Relaxed structures from a DFT study of the 180° domain wall on (010) in polar orthorhombic (Pca21) Hf0.375Zr0.625O2

They can include metastable forms and reference structures, such as a clean host or a free molecule. Learned potentials proposed many of the starting structures, and made any amorphous part.

The alloy with the wall at one place (21 Hf, 112 O and 35 Zr atoms), relaxed in r2SCAN+rVV10:
168
Lattice="5.068 5.2553 -0.0002 -5.068 5.2553 0.0004 -0.0023 0.0011 35.2494" pbc="T T T"
O 1.196 1.259 0.218
O 1.196 6.499 0.221
O -1.339 6.627 0.211
O 3.715 6.624 0.23
Zr -0.049 2.803 1.159
Zr -2.58 5.076 1.163
Hf 2.494 5.075 1.155
Zr -0.044 8.057 1.164
O 1.845 3.308 2.121
O -0.69 4.591 2.117
O 4.371 4.593 2.13
O 1.851 8.551 2.132
O -0.684 1.958 2.903
O -3.235 5.927 2.897
O 1.861 5.933 2.891
O -0.692 7.208 2.893
Hf -0.023 0.174 3.86
Zr -0.021 5.426 3.858
Zr -2.563 7.718 3.861
Hf 2.515 7.704 3.86
O -1.292 3.849 4.821
O -3.828 4.016 4.809
O 1.241 4.019 4.834
O -1.28 9.121 4.823
O 1.232 1.394 5.234
O -1.287 6.492 5.238
O 3.781 6.488 5.227
O 1.245 6.662 5.229
Hf -0.03 2.793 6.195
Zr -2.566 5.085 6.197
Zr 2.513 5.09 6.203
Hf -0.023 8.055 6.191
O 1.805 3.304 7.18
O -0.715 4.544 7.183
O 4.363 4.548 7.192
O 1.811 8.555 7.173
O -0.704 1.92 7.901
O -3.249 5.928 7.915
O 1.828 5.933 7.914
O -0.707 7.183 7.895
Hf -0.019 0.168 8.898
Zr -0.023 5.415 8.894
Zr -2.553 7.72 8.89
Zr 2.513 7.715 8.894
O -1.281 3.847 9.877
O -3.821 4.033 9.865
O 1.258 4.035 9.881
O -1.28 9.118 9.871
O 1.247 1.399 10.256
O -1.282 6.481 10.266
O 3.786 6.466 10.267
O 1.259 6.651 10.275
Zr -2.557 5.092 11.249
Hf 2.521 5.086 11.243
Zr -0.023 8.047 11.248
Zr -0.019 2.79 11.251
O 1.842 3.314 12.22
O -0.71 4.559 12.246
O 4.349 4.566 12.244
O 1.828 8.569 12.224
O 1.812 5.935 12.949
O -0.708 1.927 12.962
O -3.268 5.942 12.958
O -0.71 7.18 12.959
Hf -0.02 5.424 13.946
Zr -2.561 7.719 13.945
Zr 2.508 7.716 13.94
Hf -0.028 0.171 13.95
O -1.281 3.856 14.913
O -3.826 4.032 14.906
O 1.237 4.025 14.912
O -1.285 9.123 14.912
O 1.235 1.399 15.322
O -1.287 6.481 15.312
O 3.786 6.49 15.324
O 1.243 6.646 15.309
Hf -0.027 2.799 16.284
Zr -2.561 5.085 16.29
Zr 2.51 5.091 16.291
Zr -0.021 8.055 16.292
O 1.833 3.295 17.248
O -0.676 4.575 17.249
O 4.381 4.577 17.267
O 1.86 8.546 17.25
O -0.702 1.953 18.017
O -3.245 5.918 18.028
O 1.838 5.933 18.027
O -0.707 7.205 18.019
Hf -0.05 0.183 18.993
Zr -0.049 5.428 18.987
Zr -2.588 7.709 18.985
Hf 2.493 7.703 18.992
O 1.192 3.888 19.938
O -1.354 3.988 19.919
O 3.72 4.015 19.932
O 1.182 9.137 19.905
O 1.205 1.369 20.364
O -1.32 6.512 20.371
O 3.742 6.51 20.363
O 1.225 6.631 20.376
Zr -0.084 2.804 21.317
Zr -2.616 5.079 21.309
Hf 2.447 5.081 21.306
Zr -0.085 8.063 21.307
O -1.972 3.308 22.288
O 3.088 3.318 22.284
O 0.563 4.608 22.262
O 0.562 9.855 22.263
O -1.981 5.949 23.043
O 3.082 5.946 23.033
O 0.569 1.971 23.052
O 0.562 7.232 23.055
Zr -0.107 0.171 24.003
Zr -0.102 5.431 24.007
Hf -2.636 7.713 24.012
Hf 2.425 7.709 24.013
O 1.172 3.866 24.966
O -1.38 4.024 24.966
O 3.694 4.018 24.972
O 1.166 9.113 24.972
O 1.172 1.232 25.377
O 1.166 6.496 25.391
O 3.689 6.649 25.376
O -1.373 6.658 25.389
Zr -0.101 2.796 26.342
Hf -2.64 5.084 26.338
Hf 2.431 5.086 26.34
Hf -0.105 8.058 26.339
O -1.949 3.334 27.326
O 3.13 3.33 27.325
O 0.603 4.573 27.323
O 0.591 9.825 27.317
O -1.969 5.946 28.046
O 3.106 5.951 28.041
O 0.562 7.204 28.049
O 0.57 1.947 28.058
Zr -0.111 0.164 29.039
Zr -0.113 5.424 29.034
Zr -2.643 7.722 29.038
Zr 2.421 7.721 29.037
O 1.147 3.858 30.018
O -1.387 4.031 30.016
O 3.68 4.03 30.02
O 1.146 9.112 30.015
O 1.147 1.231 30.416
O 1.146 6.488 30.413
O -1.386 6.657 30.414
O 3.68 6.655 30.412
Zr -0.118 2.799 31.396
Zr -2.646 5.091 31.395
Zr 2.414 5.09 31.396
Zr -0.115 8.049 31.397
O -2 3.299 32.363
O 3.08 3.306 32.371
O 0.534 4.592 32.361
O 0.541 9.845 32.354
O 0.584 1.964 33.127
O -1.959 5.937 33.128
O 3.102 5.943 33.125
O 0.575 7.211 33.134
Zr -0.085 0.177 34.089
Hf -0.088 5.435 34.098
Hf -2.621 7.707 34.097
Hf 2.444 7.701 34.096
O -1.314 3.881 35.01
O 3.741 3.883 35.036
O -3.846 3.991 35.022
O 1.222 4.005 35.018

The alloy with the wall at one place (21 Hf, 112 O and 35 Zr atoms), relaxed in r2SCAN+rVV10:
168
Lattice="5.068 5.2553 0.0005 -5.068 5.2553 -0.0003 0.0024 0.0011 35.2475" pbc="T T T"
O -1.276 1.365 0.228
O -3.813 6.505 0.216
O 1.273 6.513 0.228
O -1.272 6.633 0.223
Zr 0.027 2.802 1.171
Zr -2.512 5.077 1.163
Hf 2.564 5.078 1.164
Zr 0.025 8.061 1.163
O -3.159 3.309 2.143
O 1.926 3.312 2.139
O -0.615 4.6 2.118
O 4.442 4.605 2.116
O -0.622 1.974 2.911
O -3.146 5.946 2.895
O 1.929 5.945 2.891
O -0.624 7.226 2.905
Zr 0.045 0.169 3.86
Zr 0.048 5.429 3.861
Hf -2.484 7.711 3.868
Hf 2.579 7.706 3.868
O -1.23 3.865 4.82
O -3.752 4.016 4.826
O 1.323 4.022 4.821
O -1.223 9.11 4.827
O 1.321 1.393 5.234
O -1.223 6.495 5.243
O 3.837 6.485 5.235
O 1.316 6.655 5.241
Zr 0.043 2.794 6.198
Hf -2.488 5.085 6.192
Hf 2.582 5.081 6.196
Hf 0.048 8.056 6.195
O -3.187 3.327 7.179
O 1.892 3.331 7.182
O -0.66 4.571 7.177
O -0.648 9.823 7.171
O -0.627 1.945 7.914
O -3.163 5.947 7.897
O 1.911 5.945 7.901
O -0.62 7.202 7.905
Zr 0.054 0.162 8.894
Zr 0.054 5.422 8.89
Zr -2.479 7.718 8.893
Zr 2.584 7.721 8.894
O -1.205 3.856 9.873
O -3.739 4.029 9.875
O 1.329 4.029 9.871
O -1.205 9.111 9.869
O 1.329 1.398 10.269
O -1.204 6.486 10.268
O 3.862 6.485 10.271
O 1.328 6.655 10.269
Zr 2.587 5.09 11.25
Zr 0.058 2.796 11.251
Zr -2.474 5.089 11.253
Zr 0.057 8.049 11.252
O -3.136 3.303 12.225
O 1.938 3.299 12.219
O -0.592 4.59 12.217
O -0.601 9.843 12.208
O -0.645 1.96 12.983
O -3.159 5.941 12.981
O 1.897 5.936 12.983
O -0.631 7.211 12.989
Zr 0.023 0.176 13.946
Hf 0.029 5.434 13.952
Hf -2.503 7.705 13.95
Hf 2.56 7.7 13.953
O 1.262 3.892 14.872
O -1.277 3.997 14.87
O 3.783 3.998 14.88
O 1.261 9.125 14.883
O 1.289 1.382 15.321
O -1.248 6.507 15.318
O 3.811 6.507 15.331
O 1.29 6.615 15.33
Zr -0.011 2.804 16.264
Zr -2.548 5.076 16.267
Hf 2.52 5.076 16.26
Zr -0.011 8.057 16.269
O -1.901 3.301 17.24
O 3.156 3.303 17.222
O 0.647 4.593 17.224
O 0.622 9.848 17.231
O 0.621 1.95 18
O -1.9 5.932 17.999
O 3.158 5.928 17.998
O 0.637 7.217 18.005
Hf -0.043 0.178 18.962
Zr -0.029 5.423 18.966
Zr -2.565 7.715 18.964
Hf 2.498 7.708 18.967
O 1.23 3.856 19.936
O -1.304 4.01 19.926
O 3.776 4.026 19.927
O 1.228 9.115 19.917
O -1.296 1.402 20.327
O -3.846 6.484 20.335
O 1.237 6.498 20.341
O -1.295 6.654 20.345
Hf -0.034 2.792 21.3
Zr -2.569 5.087 21.303
Zr 2.508 5.089 21.308
Hf -0.027 8.057 21.298
O -1.864 3.303 22.284
O 0.659 4.545 22.29
O -1.864 8.558 22.28
O 0.65 9.803 22.296
O 0.642 1.923 23.006
O -1.888 5.932 23.019
O 3.197 5.931 23.02
O 0.655 7.181 23.001
Hf -0.037 0.166 24.004
Zr -0.032 5.418 24
Zr -2.571 7.718 23.993
Zr 2.499 7.718 24.001
O 1.231 3.854 24.987
O -1.308 4.027 24.98
O 3.76 4.043 24.976
O 1.219 9.113 24.971
O -1.307 1.39 25.374
O -3.847 6.473 25.363
O 1.232 6.475 25.38
O -1.308 6.662 25.368
Hf 2.497 5.085 26.35
Zr -0.032 2.789 26.355
Zr -2.571 5.095 26.353
Zr -0.035 8.05 26.354
O -1.883 3.313 27.332
O 3.174 3.317 27.324
O 0.667 4.565 27.35
O 0.654 9.816 27.352
O 0.66 1.923 28.062
O -1.858 5.939 28.062
O 3.206 5.94 28.053
O 0.65 7.184 28.068
Zr -2.562 7.722 29.05
Zr 2.505 7.715 29.044
Hf -0.033 0.174 29.054
Hf -0.029 5.423 29.053
O 1.225 3.857 30.02
O -1.292 4.026 30.019
O 3.771 4.034 30.008
O 1.23 9.123 30.013
O -1.292 1.398 30.421
O -3.843 6.493 30.427
O 1.234 6.48 30.417
O -1.296 6.648 30.418
Hf -0.038 2.802 31.391
Zr -2.567 5.088 31.395
Zr 2.507 5.09 31.394
Zr -0.024 8.054 31.394
O 3.162 3.294 32.347
O -1.9 3.29 32.358
O 0.628 4.57 32.359
O 0.621 9.839 32.365
O 0.632 1.949 33.118
O -1.885 5.927 33.125
O 3.181 5.924 33.136
O 0.665 7.21 33.124
Hf -0.011 0.182 34.094
Zr 0 5.429 34.094
Zr -2.544 7.71 34.086
Hf 2.53 7.702 34.097
O -1.245 3.87 35.025
O -3.774 3.996 35.012
O 1.296 4.006 35.043
O -1.242 9.153 35.023

The alloy with the wall at one place (21 Hf, 112 O and 35 Zr atoms), relaxed in r2SCAN+rVV10:
168
Lattice="5.068 5.2553 0 -5.068 5.2553 0 0.005 0.0018 35.2475" pbc="T T T"
O -1.282 1.365 0.229
O -3.819 6.505 0.217
O 1.267 6.513 0.229
O -1.278 6.634 0.224
Zr 0.021 2.803 1.171
Zr -2.519 5.078 1.163
Hf 2.557 5.078 1.164
Zr 0.018 8.061 1.164
O -3.163 3.308 2.141
O 1.921 3.311 2.138
O -0.62 4.601 2.116
O 4.437 4.607 2.115
O -0.63 1.975 2.914
O -3.154 5.945 2.898
O 1.922 5.944 2.894
O -0.632 7.227 2.908
Zr 0.032 0.171 3.862
Zr 0.036 5.43 3.863
Hf -2.496 7.711 3.87
Hf 2.567 7.706 3.868
O -1.243 3.871 4.813
O -3.765 4.011 4.821
O 1.31 4.017 4.816
O -1.237 9.116 4.823
O 1.308 1.387 5.239
O -1.236 6.503 5.248
O 3.825 6.493 5.24
O 1.303 6.648 5.246
Zr 0.032 2.799 6.195
Hf -2.498 5.081 6.19
Hf 2.571 5.078 6.193
Hf 0.038 8.06 6.193
O -0.633 9.84 7.149
O -3.171 3.311 7.155
O 1.907 3.315 7.159
O -0.644 4.589 7.153
O -0.624 1.965 7.935
O -3.158 5.929 7.917
O 1.913 5.924 7.921
O -0.615 7.223 7.925
Zr 0.016 0.173 8.895
Zr 0.017 5.432 8.891
Zr -2.517 7.708 8.893
Zr 2.546 7.71 8.893
O 1.252 3.884 9.843
O -1.282 4.001 9.841
O 3.787 3.999 9.844
O 1.252 9.139 9.842
O 1.283 1.37 10.277
O -1.25 6.515 10.277
O 3.815 6.512 10.28
O 1.282 6.626 10.278
Zr -0.016 2.802 11.229
Zr -2.543 5.083 11.229
Zr 2.517 5.081 11.229
Zr -0.014 8.055 11.229
O -1.909 3.298 12.202
O 3.168 3.304 12.207
O 0.622 4.593 12.197
O 0.633 9.844 12.191
O 0.65 1.959 12.96
O -1.892 5.94 12.962
O 3.167 5.944 12.959
O 0.641 7.207 12.968
Zr -0.033 0.168 13.924
Hf -0.036 5.43 13.929
Hf -2.569 7.712 13.931
Hf 2.497 7.705 13.929
O 1.237 3.87 14.88
O -1.3 4.019 14.879
O 3.758 4.023 14.891
O 1.238 9.108 14.89
O -1.308 1.396 15.304
O -3.828 6.493 15.293
O 1.241 6.475 15.295
O -1.295 6.654 15.287
Zr -0.027 2.794 16.264
Zr -2.561 5.086 16.268
Hf 2.506 5.087 16.261
Zr -0.025 8.049 16.269
O 3.181 3.323 17.244
O 0.672 4.573 17.245
O -1.876 3.323 17.262
O 0.647 9.83 17.252
O 0.653 1.934 17.978
O 3.191 5.948 17.975
O -1.866 5.951 17.975
O 0.672 7.201 17.98
Hf -0.038 0.176 18.96
Zr -0.024 5.419 18.962
Zr -2.561 7.721 18.962
Hf 2.503 7.714 18.965
O 1.231 3.849 19.942
O -1.302 4.018 19.932
O 3.778 4.035 19.932
O 1.23 9.109 19.922
O -1.295 1.408 20.322
O -3.845 6.48 20.331
O 1.237 6.494 20.335
O -1.294 6.661 20.339
Hf -0.033 2.792 21.302
Zr -2.569 5.089 21.305
Zr 2.509 5.091 21.31
Hf -0.027 8.057 21.299
O -1.861 3.305 22.288
O 0.663 4.544 22.294
O -1.86 8.56 22.283
O 0.653 9.802 22.299
O 0.647 1.922 23.004
O -1.883 5.935 23.018
O 3.202 5.933 23.018
O 0.66 7.18 22.999
Hf -0.037 0.166 24.005
Zr -0.031 5.419 24
Zr -2.57 7.72 23.994
Zr 2.5 7.719 24.001
O 1.232 3.854 24.989
O -1.308 4.029 24.981
O 3.76 4.044 24.977
O 1.219 9.113 24.971
O -1.308 1.391 25.374
O -3.847 6.474 25.363
O 1.232 6.476 25.381
O -1.308 6.663 25.368
Zr -0.033 2.789 26.355
Zr -2.571 5.096 26.354
Hf 2.497 5.086 26.35
Zr -0.035 8.051 26.355
O -1.884 3.313 27.332
O 3.173 3.318 27.325
O 0.665 4.566 27.351
O 0.653 9.817 27.352
O 0.659 1.924 28.063
O -1.86 5.94 28.063
O 3.204 5.941 28.053
O 0.648 7.184 28.069
Zr 2.502 7.716 29.044
Hf -0.035 0.175 29.054
Hf -0.032 5.424 29.053
Zr -2.564 7.723 29.05
O 1.222 3.858 30.021
O -1.295 4.027 30.019
O 3.768 4.035 30.008
O 1.227 9.124 30.013
O -1.295 1.399 30.422
O -3.846 6.494 30.428
O 1.23 6.481 30.417
O -1.299 6.648 30.418
Hf -0.042 2.803 31.391
Zr -2.571 5.089 31.395
Zr 2.503 5.09 31.394
Zr -0.028 8.055 31.394
O 3.157 3.294 32.347
O -1.905 3.29 32.358
O 0.624 4.571 32.359
O 0.616 9.84 32.364
O 0.626 1.95 33.119
O -1.891 5.927 33.125
O 3.175 5.924 33.137
O 0.659 7.211 33.125
Hf -0.017 0.183 34.094
Zr -0.006 5.43 34.094
Zr -2.55 7.711 34.086
Hf 2.524 7.703 34.097
O -1.249 3.872 35.025
O -3.778 3.997 35.012
O 1.292 4.006 35.043
O -1.246 9.155 35.023

The alloy with the wall at one place (21 Hf, 112 O and 35 Zr atoms), relaxed in r2SCAN+rVV10:
168
Lattice="5.068 5.2553 0 -5.068 5.2553 0 0.005 0.0018 35.2475" pbc="T T T"
O 1.185 1.249 0.211
O 1.203 6.512 0.223
O -1.342 6.633 0.218
O 3.722 6.62 0.223
Zr -0.043 2.801 1.166
Zr -2.582 5.077 1.157
Hf 2.494 5.077 1.158
Zr -0.045 8.06 1.158
O 1.855 3.312 2.134
O -0.685 4.599 2.113
O 4.372 4.604 2.112
O 1.838 8.564 2.139
O -0.693 1.972 2.906
O -3.216 5.946 2.89
O 1.859 5.944 2.885
O -0.695 7.224 2.9
Zr -0.025 0.167 3.855
Zr -0.022 5.427 3.856
Hf -2.554 7.711 3.863
Hf 2.51 7.706 3.862
O -1.3 3.864 4.816
O -3.822 4.016 4.822
O 1.253 4.021 4.817
O -1.293 9.109 4.824
O 1.252 1.393 5.229
O -1.292 6.493 5.238
O 3.768 6.483 5.229
O 1.247 6.654 5.236
Zr -0.027 2.792 6.193
Hf -2.558 5.084 6.188
Hf 2.512 5.08 6.191
Hf -0.021 8.054 6.19
O 1.818 3.333 7.181
O -0.733 4.568 7.177
O 4.347 4.564 7.17
O 1.808 8.584 7.178
O -0.699 1.942 7.907
O -3.233 5.949 7.891
O 1.84 5.946 7.894
O -0.691 7.199 7.898
Zr -0.011 0.159 8.89
Zr -0.011 5.419 8.885
Zr -2.544 7.72 8.888
Zr 2.519 7.723 8.889
O -1.268 3.849 9.877
O -3.802 4.034 9.879
O 1.265 4.034 9.875
O -1.268 9.104 9.875
O 1.266 1.405 10.261
O -1.267 6.477 10.261
O 3.799 6.476 10.264
O 1.266 6.663 10.261
Zr -0.007 2.791 11.253
Zr -2.539 5.094 11.254
Zr 2.521 5.095 11.251
Zr -0.008 8.042 11.253
O 1.844 3.318 12.244
O -0.685 4.573 12.239
O 4.371 4.569 12.233
O 1.839 8.578 12.248
O -0.731 1.938 12.96
O -3.246 5.962 12.96
O 1.811 5.958 12.96
O -0.717 7.192 12.967
Zr -0.022 0.166 13.945
Hf -0.015 5.425 13.952
Hf -2.55 7.714 13.951
Hf 2.514 7.711 13.952
O -1.283 3.859 14.897
O -3.814 4.016 14.909
O 1.255 4.031 14.907
O -1.293 9.113 14.919
O 1.251 1.404 15.316
O -1.285 6.485 15.31
O 3.772 6.488 15.324
O 1.252 6.642 15.321
Zr -0.025 2.798 16.286
Zr -2.558 5.086 16.288
Hf 2.518 5.082 16.287
Zr -0.017 8.051 16.293
O 1.858 3.313 17.25
O -0.677 4.591 17.244
O 4.383 4.595 17.254
O 1.864 8.554 17.256
O -0.694 1.963 18.031
O -3.244 5.926 18.024
O 1.851 5.936 18.017
O -0.699 7.213 18.021
Hf -0.045 0.183 18.988
Zr -0.041 5.434 18.985
Zr -2.584 7.71 18.988
Hf 2.494 7.704 18.99
O 1.187 3.879 19.931
O -1.346 3.991 19.918
O 3.734 4.009 19.923
O 1.184 9.137 19.909
O 1.206 1.37 20.369
O -1.311 6.516 20.377
O 3.755 6.519 20.364
O 1.221 6.642 20.365
Hf -0.086 2.804 21.301
Zr -2.619 5.077 21.304
Zr 2.457 5.082 21.307
Hf -0.08 8.067 21.296
O -1.955 3.284 22.261
O 3.113 3.283 22.259
O 0.567 4.566 22.27
O 0.56 9.823 22.276
O 0.542 1.942 23.03
O -1.987 5.915 23.042
O 3.096 5.912 23.044
O 0.557 7.199 23.024
Hf -0.109 0.17 24.005
Zr -0.103 5.424 24.002
Zr -2.642 7.714 23.995
Zr 2.429 7.713 24.002
O 1.164 3.862 24.98
O -1.375 4.019 24.972
O 3.693 4.034 24.971
O 1.151 9.121 24.963
O 1.154 1.224 25.368
O 1.166 6.482 25.386
O 3.694 6.639 25.379
O -1.374 6.656 25.373
Zr -2.638 5.093 26.349
Hf 2.43 5.083 26.346
Zr -0.099 2.79 26.35
Zr -0.101 8.052 26.35
O -1.954 3.311 27.326
O 3.103 3.315 27.319
O 0.595 4.567 27.344
O 0.583 9.818 27.346
O 0.586 1.925 28.06
O -1.932 5.937 28.061
O 3.133 5.938 28.052
O 0.576 7.186 28.067
Hf -0.103 0.175 29.05
Hf -0.1 5.424 29.049
Zr -2.632 7.721 29.046
Zr 2.435 7.714 29.04
O 1.155 3.858 30.015
O -1.362 4.025 30.013
O 3.701 4.032 30.003
O 1.161 9.124 30.007
O 1.155 1.238 30.424
O 1.163 6.481 30.413
O -1.366 6.647 30.415
O 3.706 6.653 30.418
Hf -0.109 2.802 31.385
Zr -2.638 5.088 31.39
Zr 2.436 5.089 31.389
Zr -0.095 8.054 31.389
O 3.091 3.294 32.342
O -1.971 3.29 32.353
O 0.557 4.571 32.354
O 0.55 9.838 32.36
O 0.561 1.95 33.113
O -1.956 5.926 33.12
O 3.11 5.923 33.131
O 0.594 7.21 33.12
Hf -0.081 0.182 34.089
Zr -0.07 5.429 34.089
Zr -2.614 7.71 34.081
Hf 2.46 7.702 34.091
O -1.313 3.87 35.02
O 3.758 3.899 35.018
O -3.842 3.996 35.007
O 1.228 4.006 35.037

The alloy with the wall at one place (21 Hf, 112 O and 35 Zr atoms), relaxed in r2SCAN+rVV10:
168
Lattice="5.068 5.2553 0 -5.068 5.2553 0 0.005 0.0018 35.2475" pbc="T T T"
O 1.191 1.249 0.213
O 1.209 6.512 0.225
O -1.337 6.632 0.219
O 3.727 6.619 0.225
Zr -0.037 2.801 1.166
Zr -2.576 5.077 1.158
Hf 2.5 5.077 1.159
Zr -0.039 8.06 1.159
O 1.863 3.312 2.135
O -0.678 4.599 2.114
O 4.378 4.604 2.112
O 1.846 8.564 2.139
O -0.685 1.973 2.907
O -3.209 5.946 2.891
O 1.866 5.944 2.887
O -0.687 7.225 2.901
Zr -0.018 0.168 3.856
Zr -0.014 5.428 3.856
Hf -2.547 7.711 3.863
Hf 2.517 7.706 3.863
O -1.292 3.865 4.817
O -3.814 4.016 4.823
O 1.261 4.022 4.818
O -1.286 9.11 4.825
O 1.259 1.394 5.229
O -1.285 6.494 5.239
O 3.775 6.484 5.23
O 1.254 6.655 5.236
Zr -0.02 2.793 6.194
Hf -2.551 5.085 6.189
Hf 2.519 5.082 6.192
Hf -0.014 8.055 6.191
O 1.825 3.334 7.181
O -0.726 4.569 7.177
O 4.354 4.565 7.171
O 1.815 8.585 7.178
O -0.691 1.943 7.908
O -3.227 5.95 7.892
O 1.847 5.947 7.895
O -0.684 7.201 7.899
Zr -0.005 0.16 8.89
Zr -0.005 5.42 8.885
Zr -2.538 7.721 8.889
Zr 2.525 7.724 8.889
O -1.264 3.851 9.878
O -3.797 4.036 9.88
O 1.27 4.036 9.876
O -1.263 9.105 9.876
O 1.27 1.407 10.261
O -1.263 6.478 10.261
O 3.803 6.477 10.264
O 1.269 6.665 10.261
Zr -0.006 2.792 11.253
Zr -2.537 5.095 11.254
Zr 2.522 5.096 11.251
Zr -0.006 8.044 11.254
O 1.842 3.322 12.246
O -0.687 4.572 12.242
O 4.369 4.568 12.236
O 1.836 8.582 12.252
O -0.732 1.938 12.958
O -3.246 5.965 12.957
O 1.81 5.96 12.959
O -0.718 7.192 12.964
Zr -0.019 0.166 13.944
Hf -2.547 7.716 13.95
Hf -0.013 5.425 13.951
Hf 2.516 7.713 13.952
O -1.28 3.855 14.903
O -3.811 4.021 14.916
O 1.257 4.037 14.912
O -1.291 9.109 14.926
O 1.253 1.412 15.311
O -1.282 6.479 15.305
O 3.775 6.481 15.32
O 1.255 6.649 15.318
Zr -0.026 2.794 16.29
Zr -2.558 5.092 16.292
Hf 2.516 5.086 16.289
Zr -0.018 8.048 16.296
O 1.828 3.33 17.273
O -0.706 4.574 17.269
O 4.354 4.576 17.28
O 1.835 8.572 17.283
O -0.714 1.943 18.011
O -3.266 5.948 18.003
O 1.831 5.953 17.998
O -0.722 7.192 17.999
Hf -0.028 0.174 18.989
Zr -0.025 5.425 18.988
Zr -2.567 7.723 18.99
Hf 2.511 7.71 18.99
O -3.83 4.021 19.94
O -1.294 3.849 19.951
O 1.24 4.023 19.964
O -1.282 9.121 19.952
O 1.232 1.393 20.364
O -1.287 6.497 20.369
O 3.781 6.493 20.358
O 1.245 6.661 20.358
Hf -0.027 2.798 21.324
Zr -2.563 5.084 21.328
Zr 2.515 5.088 21.333
Hf -0.02 8.061 21.32
O 1.833 3.289 22.289
O -0.686 4.564 22.29
O 4.391 4.568 22.299
O 1.84 8.54 22.282
O -0.692 7.205 23.045
O -0.688 1.941 23.05
O -3.232 5.909 23.069
O 1.842 5.917 23.067
Hf -0.044 0.178 24.031
Zr -0.049 5.431 24.024
Zr -2.578 7.711 24.023
Zr 2.489 7.706 24.027
O 1.197 3.889 24.978
O -1.343 3.997 24.967
O 3.725 4.012 24.965
O 1.182 9.144 24.958
O 1.212 1.368 25.401
O -1.315 6.514 25.406
O 3.754 6.5 25.407
O 1.226 6.622 25.422
Hf 2.452 5.078 26.346
Zr -0.075 2.804 26.355
Zr -2.615 5.083 26.352
Zr -0.079 8.062 26.355
O -1.97 3.292 27.308
O 3.087 3.296 27.301
O 0.579 4.587 27.329
O 0.568 9.838 27.329
O 0.561 1.943 28.088
O -1.958 5.919 28.088
O 3.108 5.921 28.078
O 0.551 7.204 28.094
Zr -2.63 7.717 29.05
Zr 2.437 7.71 29.045
Hf -0.101 0.179 29.056
Hf -0.098 5.428 29.055
O 1.161 3.865 30.014
O -1.356 4.017 30.012
O 3.707 4.026 30.002
O 1.166 9.13 30.005
O 1.161 1.242 30.431
O 1.17 6.485 30.421
O -1.359 6.643 30.423
O 3.712 6.648 30.426
Hf -0.101 2.803 31.387
Zr -2.631 5.086 31.391
Zr 2.443 5.087 31.39
Zr -0.088 8.055 31.39
O 3.096 3.292 32.342
O -1.967 3.288 32.353
O 0.561 4.571 32.354
O 0.554 9.839 32.359
O 0.564 1.951 33.117
O -1.954 5.924 33.123
O 3.113 5.921 33.135
O 0.597 7.212 33.123
Hf -0.076 0.182 34.09
Zr -0.065 5.429 34.09
Zr -2.609 7.709 34.082
Hf 2.465 7.701 34.092
O -1.307 3.87 35.021
O -3.836 3.997 35.008
O 1.234 4.006 35.038
O -1.304 9.153 35.019
